Relaxed structures: Cr6AlP

One point defect at a time was put into Cr6AlP: Al vacancy; Cr-on-Al antisite; P vacancy. The perfect cell has 32 atoms. Its lattice was held, and the atoms relaxed.

Cr6AlP (Pm-3), relaxed in BEEF-vdW (VASP):
{"group": "Pm-3", "cell": {"a": 4.524}, "sites": [["Al", "1a", 0, 0, 0], ["Cr", "6g", 0, 0.2569, 0.5], ["P", "1b", 0.5, 0.5, 0.5]]}

A neutral Al vacancy in Cr6AlP (Pm-3), 32-atom cell, relaxed in r2SCAN (our DFT code):
{"group": "Im-3", "cell": {"a": 8.985}, "sites": [["Al", "6b", 0, 0, 0.5], ["Cr", "24g", 0, 0.1241, 0.2415], ["Cr", "24g", 0, 0.3709, 0.2501], ["P", "8c", 0.25, 0.25, 0.25]]}

A neutral Al vacancy in Cr6AlP (Pm-3), 32-atom cell, relaxed in PBEsol (our DFT code):
{"group": "Im-3", "cell": {"a": 8.951}, "sites": [["Al", "6b", 0, 0, 0.5], ["Cr", "24g", 0, 0.124, 0.2417], ["Cr", "24g", 0, 0.3707, 0.25], ["P", "8c", 0.25, 0.25, 0.25]]}

A neutral Al vacancy in Cr6AlP (Pm-3), 32-atom cell, relaxed in BEEF-vdW (VASP):
{"group": "Im-3", "cell": {"a": 9.048}, "sites": [["Al", "6b", 0, 0, 0.5], ["Cr", "24g", 0, 0.1241, 0.2419], ["Cr", "24g", 0, 0.3711, 0.2501], ["P", "8c", 0.25, 0.25, 0.25]]}

A neutral Cr-on-Al antisite in Cr6AlP (Pm-3), 32-atom cell, relaxed in r2SCAN (our DFT code):
{"group": "Im-3", "cell": {"a": 8.985}, "sites": [["Al", "6b", 0, 0, 0.5], ["Cr", "2a", 0, 0, 0], ["Cr", "24g", 0, 0.1281, 0.2478], ["Cr", "24g", 0, 0.3702, 0.2491], ["P", "8c", 0.25, 0.25, 0.25]]}

A neutral Cr-on-Al antisite in Cr6AlP (Pm-3), 32-atom cell, relaxed in PBEsol (our DFT code):
{"group": "Im-3", "cell": {"a": 8.951}, "sites": [["Al", "6b", 0, 0, 0.5], ["Cr", "2a", 0, 0, 0], ["Cr", "24g", 0, 0.1284, 0.2476], ["Cr", "24g", 0, 0.3701, 0.2491], ["P", "8c", 0.25, 0.25, 0.25]]}

A neutral Cr-on-Al antisite in Cr6AlP (Pm-3), 32-atom cell, relaxed in BEEF-vdW (VASP):
{"group": "Im-3", "cell": {"a": 9.048}, "sites": [["Al", "6b", 0, 0, 0.5], ["Cr", "2a", 0, 0, 0], ["Cr", "24g", 0, 0.1278, 0.2478], ["Cr", "24g", 0, 0.3707, 0.2491], ["P", "8c", 0.25, 0.25, 0.25]]}

A neutral P vacancy in Cr6AlP (Pm-3), 32-atom cell, relaxed in r2SCAN (our DFT code):
{"group": "Im-3", "cell": {"a": 8.985}, "sites": [["Al", "8c", 0.25, 0.25, 0.25], ["Cr", "24g", 0, 0.2459, 0.12], ["Cr", "24g", 0, 0.2498, 0.3788], ["P", "6b", 0, 0, 0.5]]}

A neutral P vacancy in Cr6AlP (Pm-3), 32-atom cell, relaxed in PBEsol (our DFT code):
{"group": "Im-3", "cell": {"a": 8.951}, "sites": [["Al", "8c", 0.25, 0.25, 0.25], ["Cr", "24g", 0, 0.246, 0.1201], ["Cr", "24g", 0, 0.2497, 0.3785], ["P", "6b", 0, 0, 0.5]]}

A neutral P vacancy in Cr6AlP (Pm-3), 32-atom cell, relaxed in BEEF-vdW (VASP):
{"group": "Im-3", "cell": {"a": 9.048}, "sites": [["Al", "8c", 0.25, 0.25, 0.25], ["Cr", "24g", 0, 0.2463, 0.1207], ["Cr", "24g", 0, 0.2497, 0.3782], ["P", "6b", 0, 0, 0.5]]}
